Relaxed structures from a DFT study of Mo in place of Nb at the 180° domain wall on (11-20) in R3c LiNbO3

They can include metastable forms and reference structures, such as a clean host or a free molecule. Learned potentials proposed many of the starting structures, and made any amorphous part.

The defect with the wall at one place (Li44MoNb43O132, charge +1), relaxed in r2SCAN+rVV10:
220
Lattice="9.2254 2.9541 0 -9.2254 5.9081 0 4.6119 1.4767 28.1051" pbc="T T T"
O -1.565 2.247 0.288
O 3.059 4.885 0.331
O -6.178 5.202 0.284
O -1.557 7.838 0.332
O 3.152 2.034 0.621
O -1.459 4.987 0.624
Nb -2.806 3.509 1.306
Nb 4.102 3.523 1.25
Li 0.195 3.564 1.327
Li 7.061 3.566 1.298
Nb -7.415 6.461 1.311
Li -4.412 6.516 1.325
Nb -0.514 6.481 1.251
Li 2.45 6.519 1.297
O 5.472 4.977 1.953
O 0.861 7.929 1.953
O 5.459 2.267 2.205
O 0.847 5.221 2.205
O 0.878 1.919 2.261
O -3.735 4.875 2.262
O -1.421 3.384 2.821
O -6.032 6.337 2.821
O 3.181 3.745 2.919
O -1.432 6.698 2.92
O 7.789 3.499 3.161
O 3.176 6.453 3.163
Nb -0.524 2.028 3.829
Li 2.49 2.067 3.818
Nb -5.133 4.979 3.831
Li -2.122 5.021 3.817
Nb 1.777 4.985 3.837
Li 4.763 4.978 3.841
Nb -2.836 7.941 3.84
Li 0.149 7.932 3.841
O 0.877 3.483 4.502
O -3.736 6.439 4.502
O 0.878 0.77 4.738
O -3.735 3.725 4.739
O 5.513 3.388 4.83
O 0.901 6.342 4.832
O 3.207 4.865 5.386
O -1.406 7.819 5.385
O -1.43 2.247 5.475
O -6.042 5.202 5.476
O 3.183 2.007 5.713
O -1.429 4.961 5.713
Nb -2.828 3.506 6.389
Li 0.183 3.544 6.4
Nb 4.083 3.51 6.377
Li 7.068 3.502 6.374
Nb -7.443 6.46 6.386
Li -4.432 6.499 6.398
Nb -0.527 6.463 6.374
Li 2.457 6.456 6.374
O 5.483 4.976 7.053
O 0.87 7.931 7.054
O 5.488 2.266 7.295
O 0.874 5.222 7.297
O 0.884 1.908 7.394
O -3.729 4.862 7.393
O -1.43 3.398 7.951
O 3.153 3.743 8.012
O -6.042 6.353 7.952
O -1.458 6.695 8.011
O 7.779 3.498 8.261
O 3.165 6.453 8.262
Nb -0.501 2.028 8.909
Li 2.5 2.083 8.888
Nb -5.115 4.985 8.909
Li -2.107 5.036 8.891
Li 4.758 5.045 8.915
Li 0.15 7.997 8.919
Nb 1.795 5 8.965
Nb -2.813 7.948 8.96
O 0.844 3.512 9.592
O -3.768 6.465 9.593
O 5.37 3.407 9.879
O 9.963 3.729 9.927
O 0.753 6.36 9.887
O 5.35 6.682 9.928
O 3.076 4.841 10.519
O -1.538 7.796 10.519
O 7.684 5.167 10.556
O 3.071 8.122 10.555
O 2.973 2.107 10.845
O -1.642 5.061 10.852
Li 1.321 3.539 11.532
Li 8.28 3.525 11.516
Nb -2.592 3.56 11.453
Nb 4.328 3.591 11.498
Nb -7.202 6.517 11.454
Li -3.292 6.492 11.541
Li 3.669 6.479 11.51
Nb -0.293 6.551 11.511
O 5.259 5.077 12.175
O 0.645 8.038 12.176
O 0.666 1.89 12.432
O -3.947 4.839 12.435
O 5.243 2.224 12.488
O 0.627 5.18 12.491
O 2.935 3.704 13.047
O -1.683 6.672 13.056
O -1.692 3.351 13.152
O -6.304 6.306 13.15
O 7.553 3.606 13.398
O 2.946 6.555 13.383
Li 3.618 2.069 14.042
Li -1.009 5.02 14.024
Nb 2.039 5.051 14.02
Nb 8.95 5.085 14.041
Nb -2.595 8.022 14.036
Nb 4.333 8.03 14.043
Li 1.355 8.062 14.046
Li 5.956 5.088 14.057
O 0.604 3.643 14.724
O -4.012 6.586 14.722
O 0.636 6.375 14.947
O 5.228 3.395 14.968
O 9.809 3.735 15.064
O 5.204 6.686 15.07
O 7.517 5.206 15.631
O 2.896 8.155 15.63
O 2.906 4.864 15.692
O -1.726 7.802 15.715
O 2.907 2.151 15.957
O -1.703 5.12 15.973
Nb -0.271 6.548 16.547
Li 1.304 3.595 16.62
Nb 4.318 3.598 16.601
Li 8.262 3.579 16.566
Li 3.626 6.544 16.585
Nb 6.627 6.535 16.601
Li -3.323 6.56 16.596
Nb 2.012 9.492 16.604
O 5.202 5.112 17.282
O 0.558 8.07 17.28
O 9.796 4.875 17.532
O 5.219 7.851 17.527
O 5.207 2.271 17.627
O 0.552 5.224 17.609
O 2.875 3.751 18.166
O -1.778 6.74 18.238
O 7.501 6.329 18.27
O 2.885 9.317 18.267
O 7.461 3.563 18.499
O 2.903 6.612 18.482
Li 3.606 2.133 19.156
Mo 6.614 2.128 19.163
Li -0.989 5.076 19.168
Nb 2.023 5.107 19.155
Li 5.88 5.094 19.185
Nb 8.949 5.12 19.187
Li 1.272 8.04 19.168
Nb 4.32 8.045 19.158
O -4.005 6.624 19.81
O 0.606 3.645 19.853
O 5.216 3.373 20.054
O 0.561 6.36 20.056
O 9.777 3.732 20.159
O 5.192 6.708 20.156
O 7.487 5.207 20.712
O -1.754 7.88 20.728
O 2.889 8.168 20.724
O 2.917 4.892 20.789
O 2.887 2.16 21.047
O -1.728 5.131 21.044
Li 1.355 3.566 21.736
Nb 4.321 3.586 21.727
Li 8.263 3.631 21.722
Li -3.326 6.519 21.734
Li 3.63 6.554 21.71
Nb 6.628 6.552 21.724
Nb 2.015 9.498 21.721
Nb -0.272 6.497 21.752
O 5.222 5.103 22.371
O 0.58 8.055 22.367
O 9.816 4.863 22.627
O 5.206 7.811 22.627
O 5.209 2.243 22.683
O 0.616 5.176 22.683
O -1.722 6.698 23.224
O 2.906 3.729 23.26
O 7.538 6.361 23.359
O 2.913 9.301 23.363
O 7.525 3.637 23.593
O 2.913 6.58 23.598
Li 3.64 2.13 24.265
Nb 6.638 2.136 24.276
Li 5.922 5.038 24.288
Li -0.981 5.091 24.282
Nb 2.045 5.078 24.299
Nb 8.942 5.075 24.288
Li 1.298 7.989 24.282
Nb 4.325 8.022 24.288
O 0.641 3.61 24.935
O -3.978 6.561 24.926
O 5.232 3.352 25.169
O 0.615 6.299 25.161
O 9.844 3.72 25.275
O 5.231 6.672 25.276
O 7.54 5.18 25.83
O 2.928 8.132 25.835
O 2.983 4.845 25.899
O -1.636 7.79 25.875
O 12.178 5.082 26.145
O 7.561 8.035 26.144
Li 1.363 3.522 26.814
Li 8.239 3.539 26.777
Li -3.249 6.475 26.803
Li 3.637 6.499 26.787
Nb 6.623 6.548 26.814
Nb 2.009 9.503 26.808
Nb 4.335 3.552 26.875
Nb -0.285 6.513 26.866
O 5.282 5.055 27.476
O 0.662 8.014 27.469
O 5.385 2.207 27.763
O 9.994 4.844 27.805
O 0.77 5.167 27.761
O 5.379 7.796 27.803

The defect with the wall at one place (Li44MoNb43O132, charge +1), relaxed in r2SCAN+rVV10:
220
Lattice="9.2254 2.9541 0 -9.2254 5.9081 0 4.6119 1.4767 28.1051" pbc="T T T"
O -1.573 2.273 0.302
O 3.038 4.903 0.342
O -6.189 5.225 0.3
O -1.579 7.863 0.34
O 3.144 2.055 0.635
O -1.476 5.014 0.627
Nb 4.092 3.555 1.238
Nb -0.529 6.516 1.228
Nb -2.816 3.521 1.292
Li 0.167 3.57 1.317
Li 7.053 3.594 1.301
Nb -7.43 6.473 1.295
Li -4.433 6.531 1.328
Li 2.442 6.547 1.291
O 5.47 4.988 1.96
O 0.854 7.941 1.959
O 5.444 2.28 2.228
O 0.823 5.224 2.205
O 0.878 1.938 2.269
O -3.734 4.889 2.273
O -1.424 3.398 2.828
O -6.038 6.35 2.829
O 3.191 3.771 2.943
O -1.426 6.718 2.935
O 7.785 3.509 3.179
O 3.166 6.461 3.17
Nb -0.517 2.048 3.816
Li 2.508 2.082 3.822
Nb -5.136 4.996 3.816
Li -2.113 5.034 3.817
Nb 1.762 4.992 3.804
Li 4.785 4.981 3.823
Nb -2.831 7.935 3.829
Li 0.166 7.941 3.838
O 0.894 3.49 4.507
O -3.719 6.435 4.51
O 0.894 0.77 4.742
O -3.731 3.71 4.746
O 0.901 6.341 4.844
O 5.528 3.374 4.878
O 3.192 4.894 5.42
O -1.403 7.827 5.421
O -1.399 2.261 5.477
O -6.009 5.209 5.478
O 3.228 2.016 5.737
O -1.415 4.968 5.735
Nb -2.821 3.52 6.38
Li 0.177 3.518 6.395
Nb 4.08 3.575 6.353
Li 7.132 3.553 6.372
Li -4.456 6.442 6.382
Nb -7.432 6.481 6.383
Nb -0.512 6.486 6.377
Li 2.452 6.506 6.366
O 5.535 4.94 7.06
O 0.92 7.911 7.057
O 0.89 5.179 7.316
O 0.919 1.903 7.381
O 5.562 2.192 7.376
O -3.68 4.864 7.393
O -1.384 3.363 7.949
O -5.968 6.34 7.946
O 3.246 3.712 8.048
O -1.408 6.699 8.051
O 7.813 3.448 8.295
O 3.201 6.427 8.252
Nb -0.513 2.027 8.947
Li 2.533 2.031 8.936
Nb -5.142 4.953 8.918
Li -2.075 4.978 8.919
Li 4.798 4.998 8.938
Mo -2.807 7.943 8.941
Li 0.198 7.939 8.949
Nb 1.785 4.966 8.95
O 0.904 3.461 9.624
O -3.653 6.51 9.607
O 10.147 3.709 9.839
O 5.532 6.699 9.835
O 5.586 3.331 9.867
O 0.933 6.321 9.94
O 3.256 4.848 10.495
O -1.4 7.8 10.478
O 7.812 5.174 10.578
O 3.237 8.152 10.573
O 3.249 2.002 10.824
O -1.395 4.96 10.822
Li 0.183 3.528 11.521
Li 7.132 3.51 11.507
Nb 11.021 3.533 11.501
Li -4.455 6.493 11.542
Nb -0.51 6.472 11.503
Li 2.503 6.474 11.485
Nb 6.406 6.49 11.504
Nb 4.078 3.523 11.558
O 5.508 4.953 12.132
O 0.899 7.921 12.149
O 5.532 2.27 12.389
O 0.901 5.207 12.413
O 0.912 1.916 12.476
O -3.709 4.866 12.476
O -1.397 3.384 13.033
O -6.002 6.337 13.04
O -1.422 6.676 13.136
O 3.169 3.696 13.157
O 7.818 3.485 13.382
O 3.201 6.428 13.38
Li -2.149 4.982 14.046
Li 2.45 2.009 14.058
Nb 1.766 5.019 14.086
Nb 8.698 4.994 14.062
Li 4.814 5.051 14.081
Nb 4.081 7.939 14.064
Nb -2.824 7.955 14.069
Li 0.188 8.002 14.063
O 0.858 3.516 14.722
O -3.748 6.466 14.707
O 5.489 3.4 15.049
O 10.11 3.766 14.954
O 5.497 6.72 14.952
O 0.871 6.368 15.057
O 3.178 4.891 15.613
O -1.438 7.846 15.615
O 7.752 5.23 15.67
O 3.139 8.18 15.673
O 3.16 2.033 15.926
O -1.454 4.994 15.927
Nb 4.101 3.517 16.59
Li 0.135 3.591 16.594
Li 7.096 3.577 16.563
Li -4.474 6.543 16.589
Nb -0.523 6.477 16.607
Li 2.484 6.529 16.571
Nb 11.008 3.552 16.651
Nb 6.399 6.508 16.651
O 5.447 5.01 17.253
O 0.83 7.965 17.259
O 9.96 4.903 17.548
O 5.346 7.857 17.548
O 5.342 2.275 17.584
O 0.729 5.232 17.584
O 3.052 3.711 18.216
O 7.681 6.344 18.175
O -1.566 6.663 18.224
O 3.067 9.297 18.177
O 7.572 3.605 18.512
O 2.96 6.559 18.513
Nb 6.618 2.121 19.146
Nb 2.012 5.067 19.14
Li 3.654 2.073 19.186
Li -0.953 5.025 19.191
Li 5.914 5.033 19.214
Nb 8.921 5.082 19.193
Li 1.306 7.984 19.217
Nb 4.307 8.04 19.193
O 0.64 3.617 19.84
O -3.974 6.572 19.842
O 5.262 3.374 20.093
O 0.651 6.325 20.093
O 9.847 3.717 20.152
O 5.235 6.671 20.152
O 7.534 5.208 20.71
O 2.921 8.162 20.71
O 2.93 4.848 20.807
O -1.683 7.804 20.808
O 2.934 2.139 21.051
O -1.678 5.093 21.052
Li 1.348 3.613 21.729
Nb 4.332 3.605 21.732
Li 8.237 3.571 21.707
Nb 11.249 3.608 21.718
Li 3.622 6.525 21.705
Li -3.264 6.566 21.73
Nb -0.277 6.558 21.728
Nb 6.634 6.563 21.715
O 5.234 5.107 22.391
O 0.622 8.062 22.39
O 9.846 4.867 22.628
O 5.234 7.822 22.628
O 5.211 2.249 22.718
O 0.599 5.203 22.718
O 2.905 3.727 23.273
O -1.708 6.68 23.273
O 7.539 6.344 23.365
O 2.927 9.299 23.366
O 7.54 3.63 23.601
O 2.928 6.585 23.602
Li 3.656 2.136 24.264
Nb 6.642 2.128 24.265
Li 5.927 5.048 24.287
Li -0.959 5.092 24.264
Nb 2.028 5.083 24.266
Nb 8.938 5.089 24.273
Li 1.314 8.001 24.285
Nb 4.33 8.04 24.275
O 0.629 3.615 24.942
O -3.984 6.57 24.942
O 5.236 3.37 25.183
O 0.624 6.324 25.184
O 9.838 3.731 25.283
O 5.227 6.685 25.282
O 7.539 5.194 25.841
O 2.927 8.149 25.843
O 2.959 4.848 25.899
O -1.653 7.802 25.899
O 12.17 5.094 26.152
O 7.559 8.047 26.152
Li 1.354 3.549 26.806
Li 8.22 3.553 26.78
Nb 11.22 3.607 26.792
Li -3.257 6.503 26.805
Li 3.611 6.505 26.776
Nb 6.613 6.56 26.8
Nb 4.319 3.589 26.853
Nb -0.295 6.544 26.855
O 5.266 5.082 27.479
O 0.654 8.035 27.483
O 5.363 2.232 27.772
O 9.982 4.867 27.819
O 0.747 5.184 27.773
O 5.37 7.822 27.815

The defect with the wall at one place (Li44MoNb43O132, charge +1), relaxed in r2SCAN+rVV10:
220
Lattice="9.2254 2.9541 0 -9.2254 5.9081 0 4.6119 1.4767 28.1051" pbc="T T T"
O -1.585 2.27 0.299
O 3.028 4.901 0.34
O -6.199 5.222 0.298
O -1.583 7.856 0.342
O 3.129 2.051 0.63
O -1.484 5.007 0.63
Nb 4.078 3.549 1.237
Nb -0.524 6.502 1.226
Nb -2.825 3.515 1.294
Li 0.173 3.57 1.324
Li 7.041 3.588 1.292
Nb -7.439 6.469 1.296
Li -4.445 6.525 1.322
Li 2.435 6.539 1.295
O 5.454 4.987 1.958
O 0.841 7.941 1.962
O 5.432 2.274 2.215
O 0.819 5.229 2.214
O 0.863 1.932 2.274
O -3.75 4.887 2.274
O -1.44 3.399 2.829
O -6.052 6.351 2.829
O 3.17 3.763 2.929
O -1.446 6.719 2.932
O 7.766 3.515 3.167
O 3.157 6.465 3.171
Nb -0.538 2.044 3.818
Li 2.472 2.082 3.805
Nb -5.147 4.997 3.817
Li -2.131 5.03 3.812
Nb 1.76 4.989 3.827
Li 4.755 4.988 3.828
Nb -2.838 7.927 3.813
Li 0.145 7.935 3.837
O 0.87 3.49 4.508
O -3.744 6.447 4.511
O 0.862 0.772 4.744
O -3.75 3.727 4.749
O 5.505 3.394 4.842
O 0.89 6.345 4.842
O 3.195 4.873 5.403
O -1.419 7.833 5.4
O -1.429 2.26 5.484
O -6.042 5.217 5.482
O 3.175 2.018 5.718
O -1.439 4.971 5.719
Nb 4.107 3.517 6.33
Nb -2.836 3.51 6.383
Li 0.159 3.534 6.388
Li 7.078 3.519 6.376
Nb -7.448 6.463 6.374
Li -4.436 6.486 6.402
Nb -0.542 6.481 6.367
Li 2.457 6.484 6.363
O 5.489 4.973 7.062
O 0.875 7.927 7.05
O 5.483 2.256 7.31
O 0.871 5.21 7.303
O 0.885 1.908 7.402
O -3.728 4.86 7.406
O -1.427 3.402 7.962
O 3.171 3.732 8.023
O -6.042 6.349 7.958
O -1.447 6.7 8.025
O 7.774 3.499 8.28
O 3.173 6.449 8.264
Nb -0.499 2.038 8.913
Li 2.516 2.058 8.899
Nb 1.844 4.941 8.899
Nb -5.122 4.992 8.917
Li -2.122 5.04 8.894
Li 4.802 5.039 8.923
Li 0.164 8.013 8.888
Nb -2.823 7.953 8.961
O 0.852 3.517 9.609
O -3.764 6.458 9.599
O 5.368 3.389 9.912
O 9.96 3.728 9.936
O 0.799 6.369 9.866
O 5.355 6.678 9.943
O 3.095 4.847 10.534
O -1.543 7.778 10.546
O 7.687 5.177 10.563
O 3.067 8.126 10.562
O 2.976 2.1 10.866
O -1.642 5.076 10.886
Nb -0.24 6.533 11.414
Li 8.31 3.514 11.484
Nb -2.601 3.559 11.463
Nb 4.288 3.619 11.515
Nb -7.215 6.516 11.475
Li -3.298 6.508 11.536
Li 3.677 6.499 11.51
Li 1.286 3.542 11.558
O 5.268 5.076 12.195
O 0.627 8.026 12.184
O 0.64 1.875 12.443
O -3.941 4.85 12.441
O 5.248 2.24 12.543
O 0.59 5.184 12.505
O 2.908 3.726 13.048
O -1.734 6.716 13.106
O -1.686 3.328 13.16
O -6.305 6.316 13.158
O 7.514 3.535 13.381
O 2.947 6.572 13.367
Li 3.628 2.094 14.036
Li -0.98 5.043 14.031
Nb 2.026 5.104 14.038
Mo -2.591 8.017 14.008
Li 5.928 5.099 14.081
Nb 8.961 5.117 14.077
Li 1.306 8.048 14.06
Nb 4.336 8.043 14.053
O -3.982 6.601 14.706
O 0.628 3.627 14.75
O 5.25 3.372 14.947
O 0.596 6.349 14.942
O 9.786 3.717 15.057
O 5.2 6.69 15.058
O 7.504 5.189 15.606
O -1.759 7.847 15.604
O 2.902 8.148 15.615
O 2.919 4.867 15.68
O 2.91 2.146 15.935
O -1.708 5.116 15.925
Li 1.37 3.569 16.622
Nb 4.34 3.583 16.593
Li 8.258 3.604 16.599
Li -3.309 6.531 16.606
Nb -0.271 6.497 16.624
Li 3.637 6.537 16.597
Nb 6.635 6.542 16.602
Nb 2.019 9.489 16.595
O 0.57 8.053 17.249
O 5.219 5.102 17.26
O 9.829 4.87 17.512
O 5.219 7.821 17.511
O 5.212 2.245 17.578
O 0.617 5.185 17.572
O -1.714 6.691 18.126
O 2.912 3.726 18.163
O 7.523 6.354 18.247
O 2.894 9.29 18.249
O 7.52 3.636 18.491
O 2.906 6.582 18.494
Li 3.622 2.103 19.152
Li -0.996 5.062 19.175
Nb 2.047 5.059 19.178
Li 5.933 5.061 19.161
Nb 8.953 5.063 19.163
Nb -2.588 8.027 19.156
Li 1.314 8.011 19.153
Nb 4.334 8.013 19.162
O 0.61 3.633 19.817
O -4.008 6.582 19.811
O 5.216 3.386 20.059
O 0.596 6.335 20.051
O 9.829 3.726 20.152
O 5.215 6.678 20.153
O 7.523 5.202 20.725
O 2.911 8.153 20.729
O 2.927 4.877 20.812
O -1.693 7.82 20.788
O 2.908 2.151 21.051
O -1.709 5.104 21.053
Li 1.331 3.572 21.726
Nb 4.343 3.575 21.724
Li 8.252 3.58 21.712
Li -3.278 6.525 21.716
Nb -0.272 6.533 21.716
Li 3.646 6.541 21.723
Nb 6.644 6.535 21.719
Nb 2.034 9.49 21.715
O 5.228 5.096 22.381
O 0.61 8.054 22.375
O 9.831 4.858 22.629
O 5.216 7.809 22.633
O 5.218 2.232 22.699
O 0.604 5.191 22.696
O 2.908 3.726 23.266
O -1.704 6.684 23.262
O 7.534 6.347 23.374
O 2.921 9.302 23.372
O 7.529 3.63 23.604
O 2.915 6.584 23.606
Li 3.644 2.131 24.272
Li 5.917 5.037 24.283
Li -0.967 5.086 24.268
Nb 2.029 5.072 24.267
Nb 8.94 5.077 24.27
Nb -2.582 8.026 24.268
Li 1.304 7.991 24.283
Nb 4.324 8.034 24.276
O 0.626 3.612 24.936
O -3.985 6.567 24.938
O 5.225 3.361 25.178
O 0.611 6.314 25.178
O 9.833 3.723 25.283
O 5.219 6.677 25.285
O 7.534 5.186 25.846
O 2.921 8.143 25.845
O 2.956 4.845 25.896
O -1.656 7.799 25.897
O 12.162 5.091 26.153
O 7.548 8.043 26.152
Li 1.348 3.539 26.806
Li 8.225 3.546 26.781
Nb 11.219 3.6 26.8
Li -3.262 6.495 26.806
Li 3.607 6.5 26.777
Nb 6.609 6.548 26.794
Nb 4.314 3.58 26.852
Nb -0.299 6.534 26.853
O 5.257 5.076 27.48
O 0.645 8.027 27.48
O 5.353 2.225 27.771
O 9.973 4.86 27.815
O 0.74 5.178 27.77
O 5.359 7.819 27.816

The defect with the wall at one place (Li44MoNb43O132, charge +1), relaxed in r2SCAN+rVV10:
220
Lattice="9.2254 2.9541 0 -9.2254 5.9081 0 4.6119 1.4767 28.1051" pbc="T T T"
O -1.58 2.267 0.295
O 3.028 4.902 0.342
O -6.194 5.219 0.295
O -1.583 7.856 0.344
O 3.132 2.051 0.63
O -1.481 5.008 0.63
Nb 4.078 3.551 1.238
Nb -0.524 6.504 1.227
Nb -2.823 3.518 1.301
Li 0.169 3.569 1.325
Li 7.043 3.59 1.294
Nb -7.437 6.472 1.301
Li -4.449 6.523 1.323
Li 2.438 6.542 1.297
O 5.458 4.984 1.956
O 0.845 7.938 1.961
O 5.429 2.273 2.219
O 0.816 5.227 2.218
O 0.865 1.932 2.267
O -3.747 4.886 2.267
O -1.435 3.397 2.824
O -6.048 6.35 2.824
O 3.173 3.766 2.935
O -1.443 6.721 2.938
O 7.763 3.51 3.17
O 3.154 6.46 3.174
Nb -0.539 2.04 3.824
Li 2.477 2.08 3.81
Nb -5.15 4.995 3.825
Li -2.127 5.028 3.814
Nb 1.756 4.99 3.828
Li 4.761 4.986 3.825
Nb -2.842 7.927 3.813
Li 0.154 7.934 3.834
O 0.872 3.486 4.507
O -3.742 6.443 4.51
O 0.866 0.767 4.734
O -3.748 3.72 4.737
O 5.497 3.386 4.856
O 0.883 6.339 4.854
O 3.186 4.876 5.422
O -1.431 7.839 5.419
O -1.428 2.26 5.474
O -6.042 5.216 5.472
O 3.182 2.021 5.727
O -1.437 4.977 5.724
Nb 4.102 3.53 6.339
Nb 1.76 0.577 6.384
Nb -2.851 3.53 6.387
Li 0.129 3.517 6.383
Li 7.081 3.544 6.389
Li -4.463 6.477 6.403
Nb -0.551 6.496 6.374
Li 2.459 6.511 6.365
O 5.499 4.966 7.065
O 0.883 7.919 7.055
O 5.485 2.247 7.333
O 0.868 5.189 7.308
O 0.89 1.92 7.378
O -3.724 4.869 7.384
O -1.413 3.387 7.941
O -6.028 6.336 7.938
O 3.196 3.719 8.061
O -1.424 6.676 8.058
O 7.796 3.484 8.296
O 3.176 6.437 8.279
Nb -0.539 2.044 8.946
Nb 1.824 4.92 8.873
Nb -5.159 4.993 8.943
Li -2.166 4.972 8.933
Li 4.843 5.013 8.946
Li 0.2 8.009 8.923
Li 2.473 1.994 8.95
Nb -2.831 7.921 8.955
O 0.864 3.51 9.628
O -3.749 6.439 9.624
O 10.111 3.763 9.858
O 0.892 6.347 9.937
O 5.478 6.688 9.863
O 5.495 3.369 9.995
O 3.174 4.896 10.54
O -1.437 7.832 10.545
O 7.758 5.232 10.572
O 3.138 8.187 10.568
O 3.174 2.031 10.85
O -1.467 4.981 10.844
Li 7.093 3.574 11.411
Nb -0.408 6.447 11.356
Li 2.554 6.547 11.438
Li 0.112 3.55 11.495
Nb 4.088 3.552 11.47
Li -4.502 6.517 11.487
Nb 6.384 6.497 11.537
Nb 10.997 3.55 11.552
O 5.465 4.973 12.17
O 0.824 7.954 12.167
O -3.876 4.884 12.447
O 0.721 1.93 12.461
O 0.684 5.215 12.513
O 5.353 2.239 12.569
O -1.538 3.355 13.079
O 3.053 3.708 13.12
O -6.148 6.336 13.07
O -1.594 6.69 13.126
O 7.548 3.52 13.403
O 2.97 6.551 13.38
Li -0.935 5.037 14.045
Nb 2.029 5.081 14.03
Mo -2.558 7.965 13.955
Li 3.706 2.078 14.072
Li 5.893 5.015 14.126
Nb 8.929 5.126 14.124
Li 1.276 7.984 14.113
Nb 4.301 8.047 14.1
O -3.94 6.57 14.713
O 0.654 3.613 14.77
O 5.283 3.345 14.985
O 9.817 3.697 15.032
O 0.637 6.325 14.973
O 5.223 6.661 15.034
O 7.514 5.19 15.584
O -1.749 7.812 15.609
O 2.914 8.155 15.59
O 2.928 4.851 15.697
O 2.93 2.135 15.935
O -1.686 5.097 15.92
Li 1.387 3.6 16.638
Nb 4.354 3.59 16.59
Li 8.215 3.566 16.587
Nb 11.231 3.609 16.603
Nb -0.277 6.51 16.627
Li 3.615 6.517 16.604
Li -3.285 6.572 16.605
Nb 6.621 6.564 16.608
O 0.578 8.057 17.249
O 5.231 5.106 17.267
O 9.839 4.87 17.499
O 5.226 7.822 17.497
O 5.204 2.244 17.604
O 0.607 5.194 17.589
O -1.717 6.684 18.134
O 2.905 3.721 18.172
O 7.531 6.346 18.234
O 2.901 9.283 18.235
O 7.526 3.631 18.487
O 2.911 6.581 18.492
Li 3.634 2.107 19.146
Li -0.981 5.063 19.17
Nb 2.048 5.057 19.177
Li 5.936 5.054 19.162
Nb 8.952 5.059 19.165
Nb -2.59 8.026 19.157
Li 1.32 8.003 19.154
Nb 4.336 8.009 19.166
O 0.608 3.626 19.817
O -4.007 6.573 19.815
O 5.221 3.386 20.066
O 9.835 3.723 20.143
O 0.598 6.336 20.056
O 5.221 6.675 20.145
O 7.528 5.202 20.718
O 2.917 8.153 20.722
O 2.926 4.877 20.816
O -1.695 7.819 20.792
O 2.91 2.148 21.048
O -1.706 5.101 21.051
Li 1.334 3.574 21.73
Nb 4.342 3.576 21.728
Li 8.25 3.577 21.714
Li -3.275 6.527 21.722
Nb -0.273 6.534 21.719
Li 3.643 6.538 21.725
Nb 6.648 6.535 21.721
Nb 2.038 9.491 21.717
O 5.231 5.097 22.38
O 0.614 8.056 22.373
O 9.834 4.855 22.626
O 5.219 7.805 22.63
O 5.218 2.232 22.701
O 0.604 5.191 22.698
O 2.907 3.726 23.265
O -1.706 6.683 23.262
O 7.541 6.347 23.371
O 2.928 9.302 23.369
O 7.531 3.63 23.604
O 2.917 6.584 23.606
Li 3.649 2.134 24.273
Li 5.918 5.031 24.285
Li -0.962 5.089 24.269
Nb 2.029 5.074 24.271
Nb 8.945 5.073 24.272
Nb -2.58 8.027 24.272
Li 1.305 7.986 24.284
Nb 4.328 8.031 24.277
O 0.631 3.607 24.937
O -3.981 6.562 24.938
O 5.227 3.357 25.178
O 0.613 6.31 25.177
O 9.837 3.719 25.281
O 5.224 6.674 25.284
O 7.539 5.186 25.846
O 2.926 8.143 25.845
O 2.961 4.844 25.895
O -1.651 7.798 25.896
O 12.164 5.088 26.153
O 7.55 8.041 26.152
Li 1.354 3.537 26.809
Li 8.228 3.544 26.783
Nb 11.221 3.598 26.801
Li -3.256 6.493 26.809
Li 3.609 6.498 26.78
Nb 6.611 6.546 26.794
Nb 4.317 3.576 26.859
Nb -0.296 6.529 26.86
O 5.261 5.074 27.48
O 0.65 8.025 27.48
O 5.359 2.221 27.769
O 9.974 4.857 27.817
O 0.747 5.174 27.769
O 5.359 7.816 27.818
